Relaxed structures: Ag2HgBr4

One point defect at a time was put into Ag2HgBr4: Ag vacancy; Br-on-Hg antisite; Ar interstitial. The perfect cell has 35 atoms. Its lattice was held, and the atoms relaxed.

A neutral Ag vacancy in Ag2HgBr4 (I-42m), 35-atom cell, relaxed in r2SCAN:
{"group": "I-4", "cell": {"a": 13.607, "c": 12.154}, "sites": [["Ag", "2a", 0, 0, 0], ["Ag", "8g", 0.0958, 0.2961, 0.5011], ["Ag", "8g", 0.1008, 0.3014, 0.9977], ["Br", "8g", 0.0375, 0.1455, 0.3802], ["Br", "8g", 0.049, 0.6446, 0.6376], ["Br", "8g", 0.053, 0.6548, 0.1297], ["Br", "8g", 0.0537, 0.1487, 0.8676], ["Br", "8g", 0.2481, 0.7501, 0.3688], ["Hg", "2c", 0, 0.5, 0.25], ["Hg", "8g", 0.1041, 0.8126, 0.7389]]}

A neutral Ag vacancy in Ag2HgBr4 (I-42m), 35-atom cell, relaxed in PBEsol:
{"group": "I-4", "cell": {"a": 13.407, "c": 11.973}, "sites": [["Ag", "2a", 0, 0, 0], ["Ag", "8g", 0.0958, 0.2965, 0.5006], ["Ag", "8g", 0.1008, 0.3016, 0.9977], ["Br", "8g", 0.0388, 0.144, 0.3832], ["Br", "8g", 0.0481, 0.6431, 0.6362], ["Br", "8g", 0.0533, 0.6558, 0.1284], ["Br", "8g", 0.0551, 0.1483, 0.8688], ["Br", "8g", 0.2465, 0.7507, 0.37], ["Hg", "2c", 0, 0.5, 0.25], ["Hg", "8g", 0.1041, 0.8112, 0.7406]]}

A neutral Br-on-Hg antisite in Ag2HgBr4 (I-42m), 35-atom cell, spin-polarized, relaxed in r2SCAN:
{"group": "C2", "cell": {"a": 19.244, "b": 12.154, "c": 13.607, "beta": 135.0}, "sites": [["Ag", "2a", 0, 0.2659, 0], ["Ag", "2a", 0, 0.7494, 0], ["Ag", "4c", 0.068, 0.2666, 0.3961], ["Ag", "4c", 0.109, 0.733, 0.4146], ["Ag", "4c", 0.1651, 0.2656, 0.7529], ["Ag", "4c", 0.2105, 0.7432, 0.8184], ["Br", "2b", 0, 0.8824, 0.5], ["Br", "4c", 0.0346, 0.8706, 0.1981], ["Br", "4c", 0.0511, 0.6163, 0.6967], ["Br", "4c", 0.0528, 0.3916, 0.2053], ["Br", "4c", 0.0674, 0.1235, 0.7518], ["Br", "4c", 0.1387, 0.1121, 0.0885], ["Br", "4c", 0.1602, 0.4027, 0.602], ["Br", "4c", 0.1633, 0.6349, 0.1194], ["Br", "4c", 0.1806, 0.8744, 0.6259], ["Br", "4c", 0.2329, 0.1316, 0.5036], ["Br", "4c", 0.2456, 0.8818, 0.0025], ["Hg", "4c", 0.1099, 0.509, 0.9183], ["Hg", "4c", 0.1672, 0.0197, 0.2886]]}

A neutral Br-on-Hg antisite in Ag2HgBr4 (I-42m), 35-atom cell, spin-polarized, relaxed in PBEsol:
{"group": "C2", "cell": {"a": 18.961, "b": 11.973, "c": 13.407, "beta": 135.0}, "sites": [["Ag", "2a", 0, 0.2598, 0], ["Ag", "2a", 0, 0.751, 0], ["Ag", "4c", 0.0665, 0.2609, 0.3889], ["Ag", "4c", 0.112, 0.7397, 0.4109], ["Ag", "4c", 0.1658, 0.2629, 0.7582], ["Ag", "4c", 0.2107, 0.7471, 0.8185], ["Br", "2b", 0, 0.8836, 0.5], ["Br", "4c", 0.0357, 0.8755, 0.196], ["Br", "4c", 0.0485, 0.6251, 0.6954], ["Br", "4c", 0.0535, 0.3883, 0.2041], ["Br", "4c", 0.0699, 0.1173, 0.7577], ["Br", "4c", 0.1413, 0.113, 0.0876], ["Br", "4c", 0.1512, 0.3974, 0.5951], ["Br", "4c", 0.1629, 0.6372, 0.1199], ["Br", "4c", 0.1815, 0.8739, 0.6252], ["Br", "4c", 0.2335, 0.1299, 0.5049], ["Br", "4c", 0.2461, 0.884, 0.0029], ["Hg", "4c", 0.1064, 0.5114, 0.9138], ["Hg", "4c", 0.1802, 0.0147, 0.2958]]}

A neutral Ar interstitial in Ag2HgBr4 (I-42m), 35-atom cell, relaxed in r2SCAN:
36
Lattice="-9.128 3.0427 6.0769 -3.0427 -9.128 6.0769 9.128 -3.0427 6.0769" pbc="T T T"
Ag -0.096 -2.069 3.051
Ag -2.743 -0.449 3.152
Br -1.799 -3.884 4.196
Br -4.722 -1.244 4.893
Br 1.631 -1.597 5.14
Hg 3.568 -3.185 6.122
Hg -3.12 -2.863 6.315
Ar -1.049 -5.915 6.782
Br 7.098 -4.873 7.06
Br -4.608 -4.628 7.578
Br -1.344 -1.411 7.613
Br 1.999 -4.675 7.681
Br -7.772 -1.082 7.662
Br -2.268 -8.659 8.236
Ag 0.264 -3.146 8.944
Ag -6.266 -2.912 8.886
Ag -2.938 0.304 8.966
Ag -3.287 -6.302 9.26
Ag 3.515 -6.253 9.382
Ag 0.111 -9.149 9.652
Br -4.404 -1.575 10.35
Br -1.54 -4.581 10.404
Br -7.809 -4.421 10.524
Br 1.638 -1.472 10.608
Br 4.566 -10.388 10.73
Br -4.734 -7.772 10.971
Br 1.672 -7.487 10.959
Hg -0.306 -0.264 11.861
Hg -6.387 -5.974 12.078
Hg -0.001 -5.754 12.207
Br -4.562 -4.551 13.418
Br -1.564 -7.534 13.487
Br 1.934 -10.672 13.721
Br -7.857 -7.48 13.711
Ag 0.049 -9.183 14.83
Ag -2.963 -5.965 15.127

A neutral Ar interstitial in Ag2HgBr4 (I-42m), 35-atom cell, relaxed in PBEsol:
36
Lattice="-8.994 2.998 5.9866 -2.998 -8.994 5.9866 8.994 -2.998 5.9866" pbc="T T T"
Ag -0.119 -2.052 2.96
Ag -2.677 -0.372 3.084
Br -1.713 -3.917 4.085
Br -4.62 -1.214 4.749
Br 1.559 -1.548 5.001
Hg 3.461 -3.079 6.061
Hg -3.048 -2.874 6.119
Ar -0.994 -5.893 6.621
Br 7.002 -4.769 6.965
Br -4.552 -4.551 7.457
Br -1.346 -1.374 7.459
Br -7.639 -1.089 7.543
Br -4.724 1.549 7.495
Br 1.862 -4.517 7.601
Br -2.221 -8.498 8.14
Ag -6.125 -2.831 8.776
Ag 0.144 -3.03 8.888
Ag -2.924 0.213 8.879
Ag -3.232 -6.162 9.095
Ag 3.3 -6.091 9.233
Ag 0.141 -9.08 9.444
Br -1.546 -4.511 10.307
Br -4.333 -1.577 10.287
Br -7.623 -4.345 10.376
Br 4.47 -10.225 10.52
Br 1.633 -1.479 10.478
Br -4.596 -7.65 10.798
Br 1.647 -7.454 10.781
Hg -0.261 -0.186 11.699
Hg -6.227 -5.896 11.944
Hg 0.004 -5.747 12.046
Br -1.54 -7.514 13.314
Br -4.502 -4.41 13.29
Br 1.912 -10.462 13.522
Ag 0.082 -9.042 14.725
Ag -2.93 -5.913 14.842
